Relaxed structures: Im-3m Mo(111) on Cmc21 WP2(111)

4 cells of Mo(111) on 2 of WP2(111), with [1-21] along [11-2]; the film is strained by +0.1% and −1.7% in the plane and +0.7% along its normal. The learned potential PET-MAD placed the film on the substrate, for up to three pairs of terminations. DFT then relaxed up to 6 Å on each side of the interface, with the rest of the substrate held and the rest of the film rigid, and the same atoms of each slab alone.

The interface (Mo52P40W20), relaxed in r2SCAN+rVV10:
112
Lattice="-4.9252 5.8334 0 -6.6615 -5.8334 0 0 0 38.4" pbc="T T F"
P -5.155 -2.243 7.521
P -4.287 3.591 7.521
P -6.527 -4.972 7.714
P -5.659 0.862 7.714
P -8.605 1.994 7.811
P -2.811 1.994 7.811
W -9.443 -0.357 7.891
W -3.65 -0.357 7.891
W -7.318 -2.796 8.541
W -6.449 3.038 8.541
P -7.164 -0.363 8.702
P -1.371 -0.363 8.702
P -10.12 -0.648 10.074
P -4.326 -0.648 10.074
P -5.782 -3.437 10.279
W -8.491 1.232 10.252
W -2.697 1.232 10.252
P -4.914 2.396 10.279
P -8.706 -2.224 10.511
P -2.913 -2.224 10.511
W -6.52 -1.199 11.078
W -5.652 4.634 11.078
P -7.199 -4.583 11.439
P -6.33 1.25 11.439
P -9.248 0.892 12.614
P -3.455 0.892 12.614
W -8.53 -3.038 12.851
P -4.943 -1.868 12.869
W -7.662 2.795 12.851
P -4.075 3.965 12.869
P -7.841 -0.659 13.095
P -2.048 -0.659 13.095
W -6.529 -5.455 13.665
W -5.661 0.378 13.665
P -5.467 2.811 14.049
P -6.347 -3.001 14.05
P -8.377 2.482 15.201
P -2.606 2.491 15.221
W -7.652 -1.455 15.47
W -1.848 -1.46 15.468
P -9.852 -0.26 15.464
P -4.067 -0.252 15.461
P -1.173 0.955 15.693
P -6.967 0.935 15.752
W -5.673 -3.846 16.296
W -4.786 1.966 16.306
P -4.601 4.385 16.588
P -5.474 -1.366 16.659
P -2.556 -1.733 17.757
P -8.41 -1.758 17.958
W -0.947 0.206 17.981
P -8.965 1.383 18.022
W -6.918 0.118 18.056
P -3.107 1.304 18.076
P -6.851 -3.315 18.509
W -4.646 -2.18 18.772
W -4.022 3.507 18.75
P -5.93 2.041 19.041
P -10.727 -0.156 19.525
P -3.458 -0.161 19.66
Mo -6.543 4.129 20.065
Mo -8.734 -3.308 20.226
Mo -5.694 -0.137 20.438
Mo -9.212 1.355 20.406
Mo -7.997 -0.841 21.148
Mo -7.155 -4.997 21.24
Mo -4.697 2.196 21.224
Mo -3.948 -2.148 21.408
Mo -10.501 -1.19 21.959
Mo -6.366 -2.641 22.114
Mo -3.027 0.274 22.101
Mo -7.155 1.754 22.214
Mo -8.873 -3.151 22.989
Mo -9.64 1.226 23.048
Mo -6.288 4.176 22.977
Mo -5.551 -0.21 23.084
Mo -7.202 -5.077 23.924
Mo -8.028 -0.722 23.9
Mo -4.651 2.24 23.923
Mo -3.871 -2.135 23.994
Mo -6.377 -2.648 24.834
Mo -10.497 -1.191 24.817
Mo -3.024 0.286 24.837
Mo -7.159 1.749 24.86
Mo -8.84 -3.126 25.739
Mo -5.509 -0.21 25.739
Mo -9.637 1.249 25.739
Mo -6.307 4.165 25.739
Mo -7.2 -5.07 26.697
Mo -3.869 -2.153 26.697
Mo -7.997 -0.695 26.697
Mo -4.667 2.222 26.697
Mo -6.355 -2.638 27.593
Mo -10.483 -1.179 27.593
Mo -3.024 0.279 27.593
Mo -7.152 1.737 27.593
Mo -8.843 -3.124 28.497
Mo -5.512 -0.207 28.497
Mo -9.64 1.251 28.497
Mo -6.31 4.168 28.497
Mo -7.201 -5.069 29.495
Mo -3.871 -2.152 29.495
Mo -7.999 -0.694 29.495
Mo -4.668 2.223 29.495
Mo -6.352 -2.633 30.238
Mo -10.48 -1.175 30.238
Mo -3.021 0.283 30.238
Mo -7.149 1.742 30.238
Mo -8.838 -3.114 30.96
Mo -5.507 -0.197 30.96
Mo -9.635 1.261 30.96
Mo -6.304 4.178 30.96

The strained slab of Im-3m Mo(111) alone (Mo52), relaxed in r2SCAN+rVV10:
52
Lattice="-4.9252 5.8334 0 -6.6615 -5.8334 0 0 0 24" pbc="T T F"
Mo -8.893 -3.158 6.773
Mo -5.562 -0.242 6.773
Mo -9.69 1.217 6.773
Mo -6.359 4.133 6.773
Mo -7.253 -5.1 7.503
Mo -3.923 -2.184 7.503
Mo -8.051 -0.725 7.503
Mo -4.72 2.191 7.503
Mo -6.42 -2.647 8.247
Mo -10.549 -1.189 8.247
Mo -3.09 0.27 8.247
Mo -7.218 1.728 8.247
Mo -8.883 -3.163 9.246
Mo -5.552 -0.246 9.246
Mo -9.68 1.213 9.246
Mo -6.349 4.129 9.246
Mo -7.243 -5.106 10.139
Mo -3.912 -2.19 10.139
Mo -8.04 -0.731 10.139
Mo -4.709 2.185 10.139
Mo -6.395 -2.672 11.083
Mo -10.523 -1.213 11.083
Mo -3.064 0.245 11.082
Mo -7.192 1.703 11.082
Mo -8.871 -3.167 11.991
Mo -5.54 -0.25 11.991
Mo -9.668 1.208 11.991
Mo -6.338 4.125 11.991
Mo -7.231 -5.111 12.948
Mo -3.9 -2.194 12.948
Mo -8.028 -0.735 12.948
Mo -4.697 2.181 12.948
Mo -6.386 -2.678 13.844
Mo -10.514 -1.22 13.844
Mo -3.055 0.239 13.844
Mo -7.183 1.697 13.844
Mo -8.874 -3.164 14.748
Mo -5.543 -0.247 14.748
Mo -9.671 1.211 14.748
Mo -6.34 4.128 14.748
Mo -7.232 -5.109 15.746
Mo -3.901 -2.193 15.746
Mo -8.029 -0.734 15.746
Mo -4.699 2.182 15.746
Mo -6.383 -2.674 16.489
Mo -10.511 -1.215 16.489
Mo -3.052 0.243 16.489
Mo -7.18 1.701 16.489
Mo -8.868 -3.154 17.211
Mo -5.538 -0.238 17.211
Mo -9.665 1.221 17.211
Mo -6.335 4.137 17.211
